Relaxed structures from a DFT study of N on O's site in amorphous In-Ga-Zn oxide (In:Ga:Zn = 2:1:3)

They can include metastable forms and reference structures, such as a clean host or a free molecule. Learned potentials proposed many of the starting structures, and made any amorphous part.

A periodic cell (Ga12In24NO89Zn36, charge +1), relaxed in r2SCAN:
162
Lattice="12.6884 0 0 0 12.6884 0 0 0 12.6884" pbc="T T T"
O 4.38 5.508 0.018
Ga 6.197 5.982 0.074
Zn 8.841 10.296 0.142
O 1.438 1.803 0.258
Ga 1.19 3.611 0.539
O 12.283 12.2 0.542
In 6.063 2.366 0.571
O 6.982 0.258 0.694
O 12.046 3.738 0.716
O 1.985 9.542 0.677
O 4.098 11.984 0.695
O 5.661 7.814 0.938
O 8.739 8.406 0.883
Zn 8.327 4.152 0.961
Zn 11.086 5.393 0.973
O 11.822 9.53 1.133
In 0.656 7.968 1.344
Zn 3.947 8.367 1.496
In 8.791 0.895 1.616
Ga 3.47 5.467 1.612
In 5.916 11.295 1.626
O 4.384 2.467 1.727
O 7.203 5.83 1.683
O 10.849 1.394 1.813
Zn 10.433 8.245 1.761
Ga 11.317 11.185 1.762
O 9.499 11.367 1.772
In 0.428 0.902 1.941
Zn 2.826 10.923 1.914
Zn 3.75 0.743 2.037
O 2.177 4.234 1.965
O 2.595 7.084 1.973
O 7.453 2.594 2.135
O 11.745 6.795 2.055
Zn 7.21 8.369 2.103
O 9.744 4.465 2.179
O 4.283 9.863 2.624
O 2.146 12.587 2.777
In 11.021 3.115 3.021
O 7.034 10.152 2.956
O 4.61 5.229 3.096
Ga 6.34 5.845 3.313
O 12.133 11.788 3.34
O 5.254 12.654 3.277
Zn 6.562 1.467 3.45
O 0.287 2.457 3.363
Zn 4.225 3.317 3.454
O 9.835 8.884 3.475
Zn 9.254 5.643 3.593
O 0.651 8.339 3.579
O 8.168 0.361 3.688
Zn 1.378 4.05 3.726
In 8.734 10.932 3.889
Zn 2.286 7.234 4.036
O 6.532 7.628 3.95
N 9.819 7.529 4.159
Zn 5.125 9.01 4.208
In 11.869 6.849 4.393
In 0.155 10.143 4.425
O 10.966 4.833 4.463
O 1.096 5.765 4.513
O 7.557 5.197 4.556
O 5.612 2.593 4.69
Zn 11.57 0.474 4.811
O 2.699 2.953 4.806
Zn 2.24 12.521 4.795
O 10.525 2.181 4.959
O 2.021 10.63 5.071
O 3.734 7.724 5.192
In 5.388 12.03 5.265
O 10.035 12.072 5.334
Zn 8.843 1.023 5.449
In 8.148 7.784 5.406
Zn 6.942 3.743 5.623
O 0.616 0.64 5.779
O 8.329 9.841 5.756
O 5.043 10.095 5.822
Ga 11.086 3.708 5.907
O 11.546 9.455 5.856
O 3.703 0.348 6.013
Ga 1.344 2.344 6.015
In 4.276 2.491 6.319
O 0.144 3.622 6.534
Zn 0.896 5.633 6.515
In 3.08 9.599 6.52
Zn 10.112 10.536 6.536
O 7.956 2.359 6.621
O 11.982 6.7 6.554
O 6.966 12.324 6.581
O 5.259 4.375 6.735
In 4.266 6.48 6.806
O 8.562 7.019 7.238
O 1.459 8.267 7.193
O 2.561 5.459 7.381
Ga 12.454 8.952 7.382
Zn 7.453 10.602 7.351
O 2.499 2.308 7.481
O 10.366 4.319 7.475
Zn 12.559 12.64 7.605
Zn 6.879 1.079 7.891
O 0.155 10.731 7.921
O 11.137 1.22 7.99
Zn 8.728 3.495 8.029
In 10.516 6.478 8.034
O 3.892 8.29 8.082
O 5.053 1.623 8.164
O 9.346 11.152 8.224
In 3.242 0.375 8.306
O 3.176 10.936 8.326
O 5.686 6.366 8.389
Zn 2.349 3.981 8.625
Ga 5.618 4.552 8.581
Zn 9.617 0.373 8.684
O 11.369 8.322 8.731
Ga 2.252 7.769 8.826
O 6.908 9.394 8.796
O 1.2 0.152 9.048
In 11.699 3.01 9.028
In 7.387 7.329 8.969
O 7.161 3.807 9.115
In 4.885 9.917 9.229
O 7.983 0.865 9.518
Ga 1.226 10.956 9.477
O 0.946 3.191 9.686
O 4.163 4.096 9.671
O 9.746 3.257 9.829
O 11.846 5.331 9.77
O 9.173 6.515 9.758
O 2.118 6.335 9.94
Zn 9.423 10.321 9.879
O 1.424 9.034 9.958
Zn 4.776 2.26 10.063
O 5.371 11.716 10.225
O 3.29 1.116 10.432
Zn 10.116 4.967 10.619
In 11.954 8.753 10.683
In 1.243 1.43 10.808
In 7.928 2.757 10.805
O 12.262 10.835 10.764
Ga 0.567 5.819 10.866
O 4.374 8.83 10.935
O 11.788 1.417 11.014
Zn 3.401 5.282 11.062
O 9.889 9.059 11.182
O 2.195 11.299 11.156
In 7.099 12.331 11.245
O 6.118 1.686 11.292
O 6.87 7.101 11.309
O 9.237 11.71 11.376
Zn 11.11 12.334 11.37
Zn 2.701 9.373 11.503
Zn 3.916 12.226 11.459
In 8.909 7.319 11.778
O 1.669 4.801 11.946
Zn 5.982 8.825 11.948
O 0.007 7.268 11.961
O 6.87 4.18 12.275
O 9.673 5.506 12.373
Zn 0.75 10.912 12.427
O 6.882 10.434 12.47
O 9.042 2.283 12.55
Zn 10.975 2.312 12.553

A periodic cell (Ga12In24NO89Zn36, charge +1), relaxed in HSE06:
162
Lattice="12.6884 0 0 0 12.6884 0 0 0 12.6884" pbc="T T T"
O 4.382 5.518 0.016
Ga 6.199 5.987 0.073
O 1.434 1.82 0.243
Zn 8.825 10.313 0.167
Ga 1.188 3.624 0.528
In 6.071 2.375 0.57
O 12.295 12.208 0.569
O 6.992 0.258 0.698
O 12.051 3.75 0.706
O 1.998 9.523 0.686
O 4.115 11.973 0.704
O 5.661 7.814 0.934
O 8.756 8.414 0.865
Zn 8.326 4.158 0.965
Zn 11.076 5.396 0.968
O 11.854 9.554 1.148
In 0.663 7.966 1.355
Zn 3.947 8.365 1.493
In 8.787 0.913 1.615
Ga 3.478 5.469 1.608
In 5.928 11.296 1.627
O 4.416 2.444 1.747
O 7.202 5.839 1.679
O 10.839 1.398 1.819
Zn 10.45 8.267 1.751
Ga 11.329 11.2 1.789
O 9.518 11.379 1.783
In 0.452 0.918 1.921
O 2.19 4.232 1.946
Zn 2.85 10.915 1.917
O 11.749 6.805 2.036
O 2.597 7.078 1.976
Zn 3.773 0.721 2.052
O 7.45 2.59 2.125
Zn 7.218 8.372 2.086
O 9.754 4.457 2.177
O 4.296 9.847 2.63
O 2.145 12.583 2.768
O 7.071 10.163 2.919
In 11.021 3.11 3.023
O 4.623 5.232 3.082
O 0.284 2.454 3.332
Ga 6.348 5.853 3.308
O 5.268 12.628 3.292
Zn 6.55 1.46 3.437
O 12.146 11.762 3.367
Zn 4.24 3.325 3.458
O 9.842 8.858 3.474
Zn 9.252 5.626 3.602
O 0.642 8.327 3.584
O 8.173 0.377 3.677
Zn 1.39 4.039 3.709
O 6.552 7.63 3.95
In 8.728 10.956 3.879
Zn 2.281 7.221 4.041
N 9.833 7.531 4.143
Zn 5.109 8.976 4.219
In 11.864 6.828 4.384
In 0.157 10.116 4.435
O 10.963 4.818 4.458
O 7.548 5.18 4.543
O 1.087 5.754 4.495
O 5.605 2.576 4.697
Zn 11.572 0.469 4.795
O 2.699 2.946 4.803
Zn 2.22 12.503 4.794
O 10.541 2.186 4.956
O 2.003 10.617 5.099
O 3.732 7.695 5.209
In 5.364 12.02 5.278
O 10.024 12.08 5.318
Zn 8.857 1.052 5.424
In 8.177 7.804 5.381
Zn 6.919 3.739 5.625
O 8.329 9.851 5.73
O 0.61 0.644 5.783
O 5.026 10.088 5.803
Ga 11.096 3.711 5.911
O 11.558 9.478 5.882
O 3.69 0.348 5.999
Ga 1.353 2.337 6.01
In 4.271 2.472 6.317
O 0.158 3.62 6.492
Zn 0.89 5.612 6.495
O 11.97 6.673 6.531
In 3.09 9.603 6.535
Zn 10.101 10.55 6.52
O 7.958 2.359 6.619
O 6.924 12.31 6.592
O 5.235 4.354 6.74
In 4.241 6.477 6.832
O 8.574 7.047 7.212
O 1.455 8.296 7.205
Zn 7.455 10.596 7.338
O 2.544 5.461 7.392
Ga 12.463 8.993 7.407
O 2.501 2.291 7.474
O 10.374 4.312 7.48
Zn 12.574 12.672 7.617
Zn 6.871 1.076 7.89
O 11.132 1.227 8.025
Zn 8.732 3.484 8.036
In 10.515 6.485 8.007
O 0.123 10.757 7.969
O 3.885 8.284 8.091
O 5.039 1.609 8.16
O 9.34 11.144 8.224
In 3.242 0.365 8.311
O 3.243 10.948 8.297
O 5.708 6.35 8.354
Zn 2.349 3.961 8.616
Ga 5.616 4.541 8.574
Zn 9.605 0.36 8.688
O 11.4 8.294 8.729
Ga 2.243 7.793 8.832
O 6.888 9.38 8.774
In 7.389 7.334 8.93
O 1.211 0.147 9.066
In 11.675 3 9.071
O 7.151 3.791 9.114
In 4.891 9.929 9.233
O 7.976 0.869 9.526
Ga 1.155 10.975 9.539
O 0.93 3.169 9.663
O 4.163 4.094 9.667
O 9.161 6.535 9.727
O 9.735 3.274 9.846
O 11.853 5.331 9.786
Zn 9.422 10.335 9.893
O 2.119 6.369 9.952
O 1.409 9.056 9.958
Zn 4.773 2.248 10.061
O 5.383 11.71 10.253
O 3.283 1.11 10.432
Zn 10.109 5.002 10.603
In 11.944 8.735 10.677
In 1.246 1.441 10.806
In 7.921 2.758 10.808
O 12.241 10.816 10.798
Ga 0.572 5.836 10.865
O 4.373 8.866 10.935
O 11.794 1.413 11.032
Zn 3.402 5.289 11.055
O 9.898 9.04 11.158
O 2.164 11.304 11.184
O 6.12 1.695 11.304
O 6.871 7.101 11.309
In 7.095 12.341 11.261
O 9.232 11.71 11.38
Zn 11.112 12.336 11.412
Zn 2.688 9.38 11.493
Zn 3.905 12.216 11.461
In 8.896 7.331 11.762
O 1.667 4.794 11.922
Zn 5.979 8.824 11.947
O 0.024 7.286 11.96
O 6.867 4.18 12.28
O 9.672 5.539 12.361
O 9.036 2.284 12.544
O 6.878 10.439 12.476
Zn 0.723 10.869 12.467
Zn 10.971 2.323 12.563

A periodic cell (Ga12In24NO89Zn36, net moment 1 μB), relaxed in r2SCAN:
162
Lattice="12.6884 0 0 0 12.6884 0 0 0 12.6884" pbc="T T T"
O 4.368 5.511 0.017
Ga 6.181 5.986 0.068
Zn 8.872 10.3 0.129
O 1.429 1.789 0.281
O 12.194 12.215 0.539
In 6.047 2.363 0.552
Ga 1.205 3.598 0.556
O 6.964 0.273 0.663
O 12.07 3.805 0.732
O 2.176 9.435 0.733
O 4.141 11.944 0.699
O 12.054 9.606 0.822
Zn 8.325 4.157 0.929
O 5.62 7.825 0.929
Zn 11.066 5.443 0.978
O 8.827 8.414 1.022
In 0.636 7.969 1.344
In 8.813 0.938 1.538
Zn 3.883 8.402 1.452
O 9.497 11.546 1.544
Ga 3.473 5.471 1.622
In 5.978 11.271 1.628
O 4.38 2.442 1.722
O 7.194 5.845 1.669
O 10.862 1.472 1.765
Ga 11.275 11.058 1.805
In 0.425 0.828 1.948
Zn 2.873 10.899 1.939
O 2.204 4.211 1.973
O 2.581 7.054 2.009
Zn 3.8 0.704 2.053
O 7.441 2.608 2.102
O 11.712 6.836 2.068
Zn 7.152 8.372 2.077
O 9.749 4.416 2.157
Zn 10.261 8.177 2.278
O 4.365 9.85 2.654
O 2.209 12.557 2.782
O 7.207 10.163 2.898
In 11.094 3.118 3
O 4.621 5.206 3.092
O 10.639 9.843 3.238
Ga 6.338 5.845 3.303
O 12.227 11.949 3.276
O 5.332 12.631 3.266
Zn 6.611 1.461 3.44
O 0.337 2.424 3.368
Zn 4.232 3.295 3.447
O 0.621 8.321 3.586
O 8.267 0.433 3.657
Zn 1.4 4.034 3.73
Zn 9.206 5.382 3.683
In 8.876 11.057 3.796
Zn 2.249 7.233 4.027
N 9.758 7.23 4.031
O 6.53 7.62 3.958
Zn 5.056 8.921 4.245
O 11.007 4.788 4.447
In 11.879 6.807 4.395
In 12.597 10.117 4.361
O 7.5 5.105 4.541
O 1.098 5.737 4.528
O 5.602 2.539 4.684
Zn 11.629 0.518 4.762
O 2.716 2.961 4.822
Zn 2.17 12.432 4.796
O 10.561 2.205 4.959
O 1.809 10.573 5.098
O 3.683 7.695 5.212
In 5.354 11.99 5.248
In 8.242 7.869 5.318
Zn 8.911 1.069 5.441
O 10.104 12.14 5.369
O 8.386 9.908 5.644
Zn 6.895 3.693 5.654
O 0.624 0.65 5.812
O 4.956 10.068 5.81
Ga 11.108 3.705 5.941
O 11.474 9.375 5.938
O 3.662 0.308 5.98
Ga 1.354 2.344 6.014
In 4.267 2.448 6.314
Zn 0.897 5.623 6.536
O 11.963 6.651 6.537
In 2.981 9.599 6.512
Zn 10.125 10.585 6.531
O 7.952 2.33 6.618
O 0.159 3.62 6.551
O 6.926 12.286 6.564
O 5.243 4.343 6.74
In 4.228 6.484 6.841
O 8.597 7.138 7.191
O 1.413 8.249 7.259
Zn 7.483 10.582 7.297
O 10.295 4.376 7.423
O 2.561 5.399 7.377
Ga 12.427 8.975 7.448
O 2.498 2.273 7.488
Zn 12.544 12.665 7.594
Zn 6.867 1.039 7.863
O 0.112 10.752 7.935
O 11.12 1.232 8.031
Zn 8.729 3.476 8.014
In 10.504 6.489 8.024
O 5.039 1.579 8.148
O 3.85 8.281 8.087
O 9.333 11.147 8.212
In 3.211 0.339 8.297
O 3.189 10.927 8.294
O 5.705 6.366 8.371
Zn 2.347 3.941 8.628
Ga 5.613 4.552 8.575
Zn 9.602 0.363 8.711
O 6.875 9.387 8.714
O 11.411 8.271 8.82
In 7.407 7.353 8.935
Ga 2.225 7.82 8.895
O 1.17 0.147 9.07
O 7.16 3.817 9.095
In 11.707 2.945 9.167
In 4.879 9.922 9.177
O 7.952 0.877 9.492
Ga 1.063 10.986 9.561
O 0.987 3.15 9.722
O 4.166 4.086 9.671
O 9.72 3.274 9.809
O 11.84 5.24 9.788
O 9.169 6.56 9.763
Zn 9.516 10.36 9.883
Zn 4.761 2.234 10.034
O 2.102 6.343 9.951
O 1.391 9.08 10.024
O 5.351 11.69 10.246
O 3.296 1.072 10.429
Zn 10.072 4.992 10.6
O 12.133 10.853 10.705
In 7.904 2.759 10.781
In 11.918 8.744 10.809
In 1.263 1.386 10.856
Ga 0.56 5.768 10.867
O 4.351 8.863 10.901
O 11.789 1.471 11.024
Zn 3.394 5.27 11.057
O 9.835 9.088 11.234
In 7.089 12.323 11.233
O 6.104 1.692 11.271
O 6.882 7.121 11.334
O 2.062 11.357 11.254
O 9.22 11.762 11.292
Zn 2.703 9.452 11.52
Zn 3.89 12.191 11.478
Zn 11.08 12.389 11.479
O 1.686 4.766 11.941
In 8.9 7.346 11.865
Zn 5.945 8.836 11.93
O 12.669 7.185 11.973
O 6.849 4.189 12.259
O 9.652 5.508 12.371
O 9.049 2.327 12.508
O 6.914 10.403 12.457
Zn 0.623 10.834 12.487
Zn 10.996 2.368 12.582

A periodic cell (Ga12In24NO89Zn36, net moment 1 μB), relaxed in HSE06:
162
Lattice="12.6884 0 0 0 12.6884 0 0 0 12.6884" pbc="T T T"
O 4.38 5.513 0.018
Ga 6.189 5.987 0.058
Zn 8.866 10.31 0.149
O 1.441 1.786 0.305
In 6.052 2.369 0.541
Ga 1.211 3.594 0.57
O 12.235 12.194 0.584
O 6.967 0.269 0.662
O 12.084 3.809 0.744
O 2.125 9.445 0.722
O 4.163 11.918 0.713
Zn 8.321 4.157 0.923
O 5.628 7.824 0.906
O 11.984 9.577 0.942
Zn 11.037 5.432 0.965
O 8.858 8.413 1
In 0.646 7.958 1.339
Zn 3.893 8.384 1.443
In 8.804 0.954 1.534
O 9.511 11.578 1.535
Ga 3.475 5.464 1.612
In 5.998 11.265 1.626
O 4.418 2.411 1.743
O 7.196 5.856 1.656
O 10.851 1.464 1.777
Zn 2.894 10.886 1.945
Ga 11.277 11.114 1.865
In 0.46 0.823 1.97
O 2.228 4.194 1.979
O 11.709 6.838 2.045
O 2.581 7.051 1.988
Zn 7.175 8.359 2.044
Zn 3.832 0.673 2.071
O 7.436 2.598 2.082
O 9.752 4.401 2.141
Zn 10.414 8.331 2.134
O 4.362 9.816 2.643
O 2.227 12.542 2.793
O 7.245 10.159 2.857
In 11.093 3.109 3
O 4.627 5.209 3.073
Ga 6.345 5.831 3.289
O 10.623 9.905 3.281
O 12.259 11.97 3.316
O 5.35 12.591 3.284
Zn 6.589 1.457 3.423
O 0.332 2.413 3.354
Zn 4.227 3.304 3.45
O 8.263 0.453 3.647
O 0.613 8.321 3.572
Zn 1.401 4.019 3.729
Zn 9.205 5.374 3.673
In 8.863 11.096 3.793
O 6.532 7.616 3.927
Zn 2.248 7.231 4.023
N 9.758 7.212 4.044
Zn 5.034 8.89 4.242
In 11.89 6.774 4.321
O 11.058 4.769 4.397
In 12.587 10.105 4.366
O 7.479 5.057 4.507
O 1.109 5.734 4.508
O 5.574 2.515 4.688
Zn 11.629 0.541 4.78
O 2.698 2.961 4.843
Zn 2.139 12.419 4.815
O 10.567 2.234 4.969
O 1.78 10.561 5.137
O 3.683 7.661 5.223
In 8.224 7.952 5.235
In 5.324 11.986 5.27
Zn 8.919 1.116 5.417
O 10.09 12.181 5.373
Zn 6.862 3.683 5.648
O 8.364 9.962 5.619
O 0.615 0.666 5.844
O 4.928 10.06 5.775
Ga 11.101 3.754 5.935
O 3.644 0.308 5.98
Ga 1.339 2.359 6.041
O 11.479 9.431 5.963
In 4.248 2.429 6.314
Zn 0.873 5.627 6.514
O 11.938 6.669 6.455
In 2.989 9.595 6.521
Zn 10.106 10.622 6.514
O 7.935 2.324 6.618
O 0.143 3.64 6.552
O 6.857 12.273 6.6
O 5.205 4.323 6.748
In 4.198 6.467 6.86
O 8.543 7.255 7.117
O 10.154 4.511 7.283
O 1.412 8.269 7.263
Zn 7.477 10.589 7.302
O 2.518 5.428 7.42
O 2.492 2.266 7.497
Ga 12.441 9.012 7.451
Zn 12.567 12.685 7.631
Zn 6.858 1.048 7.87
In 10.417 6.564 7.87
Zn 8.735 3.483 7.997
O 0.079 10.766 8.006
O 11.142 1.236 8.113
O 5.021 1.576 8.149
O 3.843 8.27 8.094
O 9.319 11.144 8.217
In 3.215 0.337 8.311
O 5.712 6.344 8.34
O 3.255 10.938 8.259
Zn 2.343 3.925 8.641
Ga 5.61 4.535 8.57
Zn 9.6 0.353 8.722
O 6.856 9.386 8.714
O 11.435 8.22 8.778
In 7.385 7.366 8.882
Ga 2.218 7.807 8.889
O 1.195 0.128 9.11
O 7.153 3.797 9.091
In 4.878 9.929 9.183
In 11.739 2.868 9.335
O 7.953 0.879 9.504
Ga 1.031 10.986 9.621
O 4.172 4.082 9.675
O 9.155 6.587 9.67
O 1.035 3.082 9.77
O 9.727 3.291 9.771
O 11.895 5.138 9.859
Zn 9.479 10.358 9.891
Zn 4.769 2.224 10.039
O 2.105 6.364 9.988
O 1.385 9.079 10.011
O 5.382 11.673 10.269
O 3.325 1.042 10.445
Zn 10.075 5.048 10.512
In 11.911 8.701 10.747
In 7.921 2.764 10.771
O 12.141 10.804 10.782
In 1.312 1.341 10.906
Ga 0.577 5.763 10.903
O 4.354 8.89 10.905
O 11.819 1.436 11.088
Zn 3.402 5.267 11.06
O 9.852 9.053 11.193
In 7.097 12.335 11.245
O 6.125 1.704 11.276
O 6.893 7.118 11.325
O 2.057 11.348 11.278
O 9.223 11.752 11.295
Zn 2.688 9.435 11.507
Zn 3.909 12.154 11.485
Zn 11.09 12.353 11.54
In 8.895 7.349 11.839
Zn 5.957 8.836 11.918
O 1.706 4.777 11.978
O 12.685 7.213 11.968
O 6.852 4.188 12.256
O 9.665 5.53 12.312
O 9.056 2.321 12.489
O 6.921 10.405 12.459
Zn 0.611 10.77 12.541
Zn 11.002 2.368 12.623

A periodic cell (Ga12In24NO89Zn36, charge -1), relaxed in r2SCAN:
162
Lattice="12.6884 0 0 0 12.6884 0 0 0 12.6884" pbc="T T T"
O 4.357 5.522 0.02
Ga 6.167 6.009 0.064
Zn 8.867 10.314 0.111
O 1.432 1.819 0.273
In 6.039 2.382 0.548
O 12.198 12.264 0.515
Ga 1.188 3.626 0.559
O 6.951 0.29 0.654
O 12.056 3.828 0.721
O 2.197 9.437 0.737
O 4.145 11.947 0.691
O 12.091 9.664 0.757
O 5.614 7.848 0.913
Zn 8.309 4.191 0.959
Zn 11.031 5.457 1.023
O 8.806 8.452 0.984
In 0.606 8.004 1.345
In 8.806 0.957 1.525
Zn 3.88 8.409 1.458
O 9.498 11.583 1.494
Ga 3.462 5.486 1.632
In 5.986 11.27 1.618
O 4.373 2.452 1.721
O 7.173 5.867 1.661
O 10.853 1.49 1.756
Ga 11.281 11.094 1.772
In 0.44 0.854 1.941
Zn 2.877 10.904 1.941
Zn 3.817 0.706 2.049
O 2.193 4.224 1.981
O 11.703 6.871 2.046
O 2.575 7.066 2.016
O 7.428 2.616 2.097
Zn 7.159 8.353 2.085
O 9.73 4.421 2.191
Zn 10.136 8.173 2.373
O 4.373 9.861 2.66
O 2.226 12.568 2.777
O 7.226 10.167 2.876
In 11.082 3.115 3.01
O 4.619 5.205 3.089
O 10.673 9.929 3.188
Ga 6.345 5.833 3.314
O 12.256 12.003 3.258
O 5.339 12.63 3.257
Zn 6.612 1.466 3.436
O 0.34 2.433 3.363
Zn 4.21 3.303 3.449
O 0.609 8.344 3.576
O 8.269 0.442 3.65
Zn 1.364 4.064 3.737
Zn 9.225 5.394 3.761
In 8.894 11.065 3.777
N 9.738 7.223 4.008
Zn 2.217 7.26 4.026
O 6.523 7.612 3.959
Zn 5.062 8.913 4.248
In 12.57 10.137 4.335
O 11.116 4.726 4.443
In 11.809 6.809 4.382
O 7.465 5.029 4.525
O 1.08 5.765 4.54
Zn 11.636 0.525 4.746
O 5.571 2.512 4.683
O 2.694 2.989 4.837
Zn 2.15 12.445 4.789
O 10.557 2.19 4.979
O 1.786 10.587 5.092
O 3.666 7.707 5.209
In 5.338 11.998 5.239
In 8.308 7.887 5.292
Zn 8.914 1.069 5.441
O 10.111 12.149 5.362
O 8.376 9.938 5.634
Zn 6.873 3.662 5.658
O 0.622 0.669 5.82
O 4.938 10.078 5.803
Ga 11.12 3.694 5.949
O 11.46 9.399 5.928
O 3.647 0.313 5.98
Ga 1.345 2.363 6.035
In 4.25 2.451 6.316
Zn 0.878 5.656 6.535
In 2.963 9.611 6.499
Zn 10.112 10.602 6.526
O 7.943 2.317 6.628
O 0.148 3.611 6.638
O 11.953 6.686 6.552
O 6.895 12.288 6.571
O 5.225 4.342 6.743
In 4.219 6.497 6.831
O 8.592 7.193 7.209
O 1.407 8.261 7.257
Zn 7.469 10.581 7.283
O 10.275 4.396 7.404
O 2.549 5.415 7.37
Ga 12.412 8.973 7.431
O 2.497 2.285 7.501
Zn 12.53 12.668 7.59
Zn 6.856 1.038 7.866
O 0.119 10.758 7.917
O 11.114 1.24 8.04
Zn 8.722 3.485 8.008
In 10.485 6.512 8.023
O 3.844 8.296 8.08
O 5.031 1.588 8.151
O 9.317 11.171 8.202
In 3.205 0.35 8.301
O 3.17 10.937 8.293
O 5.698 6.379 8.36
Zn 2.338 3.965 8.626
Ga 5.604 4.566 8.571
Zn 9.595 0.379 8.728
O 6.865 9.406 8.719
O 11.405 8.295 8.824
In 7.398 7.368 8.94
Ga 2.22 7.835 8.891
O 1.164 0.163 9.064
In 11.712 2.974 9.142
O 7.153 3.836 9.091
In 4.868 9.939 9.17
O 7.94 0.901 9.494
Ga 1.071 10.995 9.54
O 0.988 3.173 9.726
O 4.16 4.106 9.673
O 9.717 3.289 9.799
O 11.835 5.249 9.784
O 9.162 6.56 9.77
O 2.097 6.356 9.943
Zn 9.5 10.366 9.861
Zn 4.751 2.252 10.031
O 1.394 9.098 10.02
O 5.342 11.719 10.224
O 3.288 1.089 10.432
Zn 10.075 4.999 10.61
O 12.133 10.89 10.676
In 7.899 2.788 10.783
In 11.913 8.784 10.816
In 1.252 1.406 10.852
Ga 0.55 5.793 10.865
O 4.347 8.883 10.894
O 11.783 1.5 11.013
Zn 3.382 5.285 11.062
O 9.823 9.102 11.211
O 2.072 11.37 11.239
In 7.084 12.345 11.223
O 6.096 1.716 11.266
O 6.876 7.135 11.321
O 9.217 11.784 11.258
Zn 2.696 9.457 11.526
Zn 3.892 12.206 11.474
Zn 11.072 12.415 11.459
O 1.676 4.793 11.944
In 8.902 7.355 11.866
Zn 5.946 8.854 11.921
O 12.669 7.216 11.951
O 6.843 4.207 12.26
O 9.64 5.511 12.378
O 6.906 10.432 12.427
O 9.041 2.338 12.498
Zn 0.631 10.885 12.461
Zn 10.989 2.39 12.579

A periodic cell (Ga12In24NO89Zn36, charge -1), relaxed in HSE06:
162
Lattice="12.6884 0 0 0 12.6884 0 0 0 12.6884" pbc="T T T"
O 4.366 5.525 0.019
Ga 6.173 6.008 0.056
Zn 8.86 10.314 0.132
O 1.442 1.814 0.292
In 6.052 2.386 0.539
O 12.216 12.265 0.548
Ga 1.199 3.621 0.568
O 6.957 0.287 0.654
O 12.074 3.83 0.739
O 2.187 9.43 0.734
O 4.164 11.928 0.702
O 12.091 9.671 0.832
O 5.615 7.843 0.898
Zn 8.31 4.192 0.952
Zn 11.024 5.458 1.002
O 8.818 8.445 0.966
In 0.605 8.009 1.355
In 8.802 0.962 1.522
Zn 3.881 8.398 1.451
O 9.516 11.601 1.484
Ga 3.467 5.488 1.624
O 7.175 5.868 1.649
In 6 11.271 1.617
O 4.412 2.423 1.734
O 10.838 1.491 1.778
Ga 11.286 11.111 1.808
Zn 2.9 10.889 1.945
In 0.458 0.847 1.959
O 2.22 4.209 1.981
O 11.713 6.868 2.029
O 2.573 7.061 2.011
Zn 3.836 0.682 2.059
O 7.433 2.605 2.08
Zn 7.163 8.356 2.06
O 9.74 4.418 2.174
Zn 10.16 8.195 2.36
O 4.381 9.835 2.656
O 7.258 10.176 2.839
O 2.232 12.555 2.779
In 11.084 3.119 3.011
O 4.628 5.211 3.072
O 10.653 9.956 3.216
Ga 6.351 5.836 3.3
O 12.27 12.001 3.282
O 5.351 12.602 3.273
Zn 6.594 1.462 3.419
O 0.334 2.427 3.35
Zn 4.212 3.314 3.443
O 8.265 0.452 3.64
O 0.599 8.344 3.579
Zn 1.369 4.058 3.728
Zn 9.226 5.396 3.747
In 8.885 11.092 3.773
O 6.531 7.615 3.938
N 9.745 7.227 3.989
Zn 2.211 7.251 4.027
Zn 5.044 8.884 4.25
In 12.565 10.126 4.34
O 11.126 4.729 4.413
In 11.809 6.797 4.355
O 7.46 5.017 4.5
O 1.076 5.761 4.529
O 5.557 2.505 4.68
Zn 11.632 0.542 4.752
O 2.683 2.988 4.843
Zn 2.129 12.431 4.799
O 10.563 2.22 4.983
O 1.765 10.578 5.125
O 3.663 7.678 5.224
In 8.312 7.93 5.231
In 5.316 11.99 5.254
Zn 8.92 1.108 5.414
O 10.099 12.18 5.361
Zn 6.849 3.667 5.649
O 8.367 9.964 5.607
O 0.611 0.679 5.834
O 4.914 10.07 5.776
Ga 11.105 3.737 5.949
O 11.47 9.439 5.949
O 3.637 0.316 5.968
Ga 1.332 2.372 6.038
In 4.237 2.436 6.305
Zn 0.862 5.641 6.52
O 11.947 6.702 6.513
In 2.971 9.61 6.509
Zn 10.097 10.626 6.508
O 7.93 2.316 6.62
O 0.136 3.63 6.607
O 6.842 12.27 6.595
O 5.197 4.322 6.746
In 4.188 6.489 6.856
O 8.549 7.289 7.161
O 10.151 4.512 7.287
O 1.411 8.287 7.27
Zn 7.469 10.576 7.278
O 2.521 5.428 7.406
Ga 12.423 9.001 7.438
O 2.49 2.272 7.492
Zn 12.552 0.002 7.615
Zn 6.847 1.043 7.864
In 10.414 6.573 7.904
Zn 8.724 3.49 7.994
O 0.094 10.772 7.967
O 11.13 1.242 8.111
O 5.013 1.584 8.143
O 3.84 8.29 8.092
O 9.309 11.161 8.203
In 3.207 0.349 8.305
O 5.708 6.358 8.329
O 3.237 10.953 8.256
Zn 2.339 3.937 8.63
Ga 5.601 4.55 8.563
Zn 9.588 0.362 8.731
O 6.846 9.402 8.715
O 11.42 8.261 8.799
In 7.378 7.38 8.903
Ga 2.216 7.841 8.898
O 1.185 0.148 9.095
O 7.145 3.817 9.089
In 4.872 9.951 9.174
In 11.732 2.894 9.308
O 7.939 0.904 9.496
Ga 1.027 11.001 9.59
O 4.166 4.098 9.673
O 9.15 6.588 9.698
O 1.029 3.102 9.754
O 9.719 3.306 9.768
O 11.883 5.157 9.847
Zn 9.486 10.368 9.872
Zn 4.763 2.238 10.031
O 2.101 6.384 9.977
O 1.387 9.11 10.017
O 5.371 11.706 10.247
O 3.312 1.063 10.438
Zn 10.075 5.05 10.539
O 12.122 10.859 10.724
In 7.912 2.787 10.773
In 11.905 8.754 10.776
In 1.297 1.367 10.895
Ga 0.564 5.794 10.893
O 4.349 8.919 10.895
O 11.81 1.479 11.07
Zn 3.387 5.28 11.06
O 9.836 9.077 11.189
In 7.092 12.352 11.235
O 6.115 1.723 11.271
O 6.884 7.133 11.315
O 2.056 11.373 11.265
O 9.214 11.781 11.256
Zn 2.683 9.45 11.521
Zn 3.908 12.178 11.479
Zn 11.072 12.394 11.515
In 8.896 7.359 11.847
O 12.678 7.238 11.945
Zn 5.951 8.853 11.915
O 1.689 4.792 11.962
O 6.849 4.203 12.258
O 9.654 5.533 12.332
O 6.909 10.434 12.433
O 9.049 2.327 12.48
Zn 0.621 10.856 12.498
Zn 10.994 2.392 12.623
